Relaxed structures from a DFT study of MoSi2 (I4/mmm); C11b structure, in tension along [111]

They can include metastable forms, forms that only their symmetry keeps from distorting, and reference structures, such as a clean host or a free molecule. Many lattices were held, and may come from another functional.

The crystal (MoSi2), relaxed in r2SCAN with its tensile strain held at 1% and its other strains free:
{"group": "C2/m", "cell": {"a": 4.536, "b": 4.521, "c": 4.523, "beta": 119.52}, "sites": [["Mo", "2a", 0, 0, 0], ["Si", "4i", 0.1642, 0.5, 0.329]]}

The crystal (MoSi2), relaxed in r2SCAN with its tensile strain held at 2.5% and its other strains free:
{"group": "C2/m", "cell": {"a": 4.548, "b": 4.511, "c": 4.533, "beta": 118.69}, "sites": [["Mo", "2a", 0, 0, 0], ["Si", "4i", 0.1633, 0.5, 0.3284]]}

The crystal (MoSi2), relaxed in r2SCAN with its tensile strain held at 5% and its other strains free:
{"group": "C2/m", "cell": {"a": 4.571, "b": 4.494, "c": 4.553, "beta": 117.36}, "sites": [["Mo", "2a", 0, 0, 0], ["Si", "4i", 0.1618, 0.5, 0.3269]]}

The crystal (MoSi2), relaxed in r2SCAN with its tensile strain held at 7.5% and its other strains free:
{"group": "C2/m", "cell": {"a": 4.593, "b": 4.477, "c": 4.575, "beta": 116.03}, "sites": [["Mo", "2a", 0, 0, 0], ["Si", "4i", 0.1603, 0.5, 0.3253]]}

The crystal (MoSi2), relaxed in r2SCAN with its tensile strain held at 10% and its other strains free:
{"group": "C2/m", "cell": {"a": 4.615, "b": 4.459, "c": 4.6, "beta": 114.74}, "sites": [["Mo", "2a", 0, 0, 0], ["Si", "4i", 0.1587, 0.5, 0.3235]]}

The crystal (MoSi2), relaxed in r2SCAN with its tensile strain held at 12.5% and its other strains free:
{"group": "C2/m", "cell": {"a": 4.634, "b": 4.443, "c": 4.631, "beta": 113.47}, "sites": [["Mo", "2a", 0, 0, 0], ["Si", "4i", 0.1568, 0.5, 0.3214]]}

The crystal (MoSi2), relaxed in r2SCAN with its tensile strain held at 20% and its other strains free:
{"group": "C2/m", "cell": {"a": 4.605, "b": 4.427, "c": 4.773, "beta": 109.41}, "sites": [["Mo", "2a", 0, 0, 0], ["Si", "4i", 0.128, 0.5, 0.3008]]}

The crystal (MoSi2), relaxed in r2SCAN with its tensile strain held at 18.75% and its other strains free:
{"group": "C2/m", "cell": {"a": 4.621, "b": 4.425, "c": 4.745, "beta": 110.13}, "sites": [["Mo", "2a", 0, 0, 0], ["Si", "4i", 0.1349, 0.5, 0.3054]]}

The crystal (MoSi2), relaxed in r2SCAN with its tensile strain held at 18.12% and its other strains free:
{"group": "C2/m", "cell": {"a": 4.629, "b": 4.424, "c": 4.73, "beta": 110.49}, "sites": [["Mo", "2a", 0, 0, 0], ["Si", "4i", 0.1391, 0.5, 0.3082]]}

The crystal (MoSi2), relaxed in r2SCAN with its tensile strain held at 16.91% and its other strains free:
{"group": "C2/m", "cell": {"a": 4.638, "b": 4.424, "c": 4.703, "beta": 111.16}, "sites": [["Mo", "2a", 0, 0, 0], ["Si", "4i", 0.1451, 0.5, 0.3123]]}

The crystal (MoSi2), relaxed in r2SCAN with its tensile strain held at 17.5% and its other strains free:
{"group": "C2/m", "cell": {"a": 4.636, "b": 4.423, "c": 4.716, "beta": 110.84}, "sites": [["Mo", "2a", 0, 0, 0], ["Si", "4i", 0.1429, 0.5, 0.3107]]}

The crystal (MoSi2), relaxed in r2SCAN with its tensile strain held at 16.28% and its other strains free:
{"group": "C2/m", "cell": {"a": 4.639, "b": 4.425, "c": 4.694, "beta": 111.51}, "sites": [["Mo", "2a", 0, 0, 0], ["Si", "4i", 0.1474, 0.5, 0.3138]]}

The crystal (MoSi2), relaxed in r2SCAN with its tensile strain held at 15% and its other strains free:
{"group": "C2/m", "cell": {"a": 4.638, "b": 4.431, "c": 4.671, "beta": 112.16}, "sites": [["Mo", "2a", 0, 0, 0], ["Si", "4i", 0.1507, 0.5, 0.3166]]}

The crystal (MoSi2), relaxed in PBEsol with its tensile strain held at 1% and its other strains free:
{"group": "C2/m", "cell": {"a": 4.521, "b": 4.506, "c": 4.522, "beta": 119.41}, "sites": [["Mo", "2a", 0, 0, 0], ["Si", "4i", 0.1645, 0.5, 0.3295]]}

The crystal (MoSi2), relaxed in PBEsol with its tensile strain held at 2.5% and its other strains free:
{"group": "C2/m", "cell": {"a": 4.531, "b": 4.496, "c": 4.531, "beta": 118.56}, "sites": [["Mo", "2a", 0, 0, 0], ["Si", "4i", 0.1637, 0.5, 0.3289]]}

The crystal (MoSi2), relaxed in PBEsol with its tensile strain held at 5% and its other strains free:
{"group": "C2/m", "cell": {"a": 4.554, "b": 4.477, "c": 4.552, "beta": 117.23}, "sites": [["Mo", "2a", 0, 0, 0], ["Si", "4i", 0.1623, 0.5, 0.3276]]}

The crystal (MoSi2), relaxed in PBEsol with its tensile strain held at 7.5% and its other strains free:
{"group": "C2/m", "cell": {"a": 4.572, "b": 4.46, "c": 4.575, "beta": 115.89}, "sites": [["Mo", "2a", 0, 0, 0], ["Si", "4i", 0.1613, 0.5, 0.3261]]}

The crystal (MoSi2), relaxed in PBEsol with its tensile strain held at 10% and its other strains free:
{"group": "C2/m", "cell": {"a": 4.592, "b": 4.437, "c": 4.602, "beta": 114.59}, "sites": [["Mo", "2a", 0, 0, 0], ["Si", "4i", 0.1603, 0.5, 0.3246]]}

The crystal (MoSi2), relaxed in PBEsol with its tensile strain held at 12.5% and its other strains free:
{"group": "C2/m", "cell": {"a": 4.609, "b": 4.423, "c": 4.632, "beta": 113.29}, "sites": [["Mo", "2a", 0, 0, 0], ["Si", "4i", 0.1589, 0.5, 0.3229]]}

The crystal (MoSi2), relaxed in PBEsol with its tensile strain held at 15% and its other strains free:
{"group": "C2/m", "cell": {"a": 4.627, "b": 4.398, "c": 4.667, "beta": 112.06}, "sites": [["Mo", "2a", 0, 0, 0], ["Si", "4i", 0.1564, 0.5, 0.3202]]}

The crystal (MoSi2), relaxed in PBEsol with its tensile strain held at 20% and its other strains free:
{"group": "C2/m", "cell": {"a": 4.59, "b": 4.385, "c": 4.772, "beta": 109.28}, "sites": [["Mo", "2a", 0, 0, 0], ["Si", "4i", 0.1381, 0.5, 0.3073]]}

The crystal (MoSi2), relaxed in PBEsol with its tensile strain held at 18.75% and its other strains free:
{"group": "C2/m", "cell": {"a": 4.637, "b": 4.371, "c": 4.728, "beta": 110.13}, "sites": [["Mo", "2a", 0, 0, 0], ["Si", "4i", 0.1499, 0.5, 0.3146]]}

The crystal (MoSi2), relaxed in PBEsol with its tensile strain held at 17.5% and its other strains free:
{"group": "C2/m", "cell": {"a": 4.625, "b": 4.385, "c": 4.711, "beta": 110.73}, "sites": [["Mo", "2a", 0, 0, 0], ["Si", "4i", 0.1504, 0.5, 0.3155]]}

The crystal (MoSi2), relaxed in PBEsol with its tensile strain held at 19.38% and its other strains free:
{"group": "C2/m", "cell": {"a": 4.601, "b": 4.382, "c": 4.76, "beta": 109.69}, "sites": [["Mo", "2a", 0, 0, 0], ["Si", "4i", 0.1409, 0.5, 0.3089]]}

The crystal (MoSi2), relaxed in PBEsol with its tensile strain held at 18.2% and its other strains free:
{"group": "C2/m", "cell": {"a": 4.619, "b": 4.383, "c": 4.729, "beta": 110.37}, "sites": [["Mo", "2a", 0, 0, 0], ["Si", "4i", 0.1471, 0.5, 0.313]]}

The crystal (MoSi2), relaxed in RPBE with its tensile strain held at 1% and its other strains free:
{"group": "C2/m", "cell": {"a": 4.574, "b": 4.56, "c": 4.568, "beta": 119.47}, "sites": [["Mo", "2a", 0, 0, 0], ["Si", "4i", 0.1645, 0.5, 0.3295]]}

The crystal (MoSi2), relaxed in RPBE with its tensile strain held at 2.5% and its other strains free:
{"group": "C2/m", "cell": {"a": 4.586, "b": 4.55, "c": 4.578, "beta": 118.64}, "sites": [["Mo", "2a", 0, 0, 0], ["Si", "4i", 0.1637, 0.5, 0.3289]]}

The crystal (MoSi2), relaxed in RPBE with its tensile strain held at 5% and its other strains free:
{"group": "C2/m", "cell": {"a": 4.609, "b": 4.532, "c": 4.599, "beta": 117.31}, "sites": [["Mo", "2a", 0, 0, 0], ["Si", "4i", 0.1624, 0.5, 0.3276]]}

The crystal (MoSi2), relaxed in RPBE with its tensile strain held at 7.5% and its other strains free:
{"group": "C2/m", "cell": {"a": 4.63, "b": 4.514, "c": 4.621, "beta": 115.97}, "sites": [["Mo", "2a", 0, 0, 0], ["Si", "4i", 0.1613, 0.5, 0.3264]]}

The crystal (MoSi2), relaxed in RPBE with its tensile strain held at 10% and its other strains free:
{"group": "C2/m", "cell": {"a": 4.65, "b": 4.494, "c": 4.647, "beta": 114.66}, "sites": [["Mo", "2a", 0, 0, 0], ["Si", "4i", 0.1604, 0.5, 0.325]]}

The crystal (MoSi2), relaxed in RPBE with its tensile strain held at 12.5% and its other strains free:
{"group": "C2/m", "cell": {"a": 4.669, "b": 4.476, "c": 4.678, "beta": 113.39}, "sites": [["Mo", "2a", 0, 0, 0], ["Si", "4i", 0.1589, 0.5, 0.3231]]}

The crystal (MoSi2), relaxed in RPBE with its tensile strain held at 15% and its other strains free:
{"group": "C2/m", "cell": {"a": 4.686, "b": 4.458, "c": 4.711, "beta": 112.13}, "sites": [["Mo", "2a", 0, 0, 0], ["Si", "4i", 0.1563, 0.5, 0.3205]]}

The crystal (MoSi2), relaxed in RPBE with its tensile strain held at 20% and its other strains free:
{"group": "C2/m", "cell": {"a": 4.643, "b": 4.448, "c": 4.823, "beta": 109.36}, "sites": [["Mo", "2a", 0, 0, 0], ["Si", "4i", 0.1336, 0.5, 0.3049]]}

The crystal (MoSi2), relaxed in RPBE with its tensile strain held at 18.75% and its other strains free:
{"group": "C2/m", "cell": {"a": 4.67, "b": 4.443, "c": 4.787, "beta": 110.11}, "sites": [["Mo", "2a", 0, 0, 0], ["Si", "4i", 0.1429, 0.5, 0.3109]]}

The crystal (MoSi2), relaxed in RPBE with its tensile strain held at 17.5% and its other strains free:
{"group": "C2/m", "cell": {"a": 4.684, "b": 4.445, "c": 4.756, "beta": 110.8}, "sites": [["Mo", "2a", 0, 0, 0], ["Si", "4i", 0.1488, 0.5, 0.3149]]}

The crystal (MoSi2), relaxed in RPBE with its tensile strain held at 16.76% and its other strains free:
{"group": "C2/m", "cell": {"a": 4.684, "b": 4.449, "c": 4.743, "beta": 111.19}, "sites": [["Mo", "2a", 0, 0, 0], ["Si", "4i", 0.151, 0.5, 0.3165]]}
